Relaxed crystal structures

SrPt4Bi12 (Im-3), relaxed in r2SCAN+rVV10:
{"group": "Im-3", "cell": {"a": 9.931}, "sites": [["Sr", "2a", 0, 0, 0], ["Pt", "8c", 0.25, 0.25, 0.25], ["Bi", "24g", 0, 0.1586, 0.3382]]}

LaPtBi (F-43m), relaxed in rev-vdW-DF2:
{"group": "F-43m", "cell": {"a": 6.926}, "sites": [["La", "4a", 0, 0, 0], ["Pt", "4c", 0.25, 0.25, 0.25], ["Bi", "4b", 0.5, 0.5, 0.5]]}

LaAuBi2 (P4/nmm), relaxed in rev-vdW-DF2:
{"group": "P4/nmm", "origin": 2, "cell": {"a": 4.747, "c": 9.87}, "sites": [["La", "2c", 0.25, 0.25, 0.2305], ["Au", "2a", 0.75, 0.25, 0], ["Bi", "2b", 0.75, 0.25, 0.5], ["Bi", "2c", 0.25, 0.25, 0.8108]]}

BaRh2Bi2 (P21/m), relaxed in r2SCAN+rVV10:
{"group": "P2_1/m", "cell": {"a": 4.892, "b": 4.807, "c": 10.51, "beta": 91.98}, "sites": [["Ba", "2e", 0.2371, 0.25, 0.2447], ["Rh", "2e", 0.2621, 0.25, 0.6244], ["Rh", "2e", 0.8129, 0.25, 0.0056], ["Bi", "2e", 0.2916, 0.25, 0.8842], ["Bi", "2e", 0.7528, 0.25, 0.5016]]}
